Relaxed crystal structures

CaUH5 (P4/mmm), relaxed in r2SCAN:
{"group": "P4/mmm", "cell": {"a": 3.631, "c": 5.676}, "sites": [["H", "1a", 0, 0, 0], ["Ca", "1b", 0, 0, 0.5], ["U", "1c", 0.5, 0.5, 0], ["H", "4i", 0, 0.5, 0.2616]]}
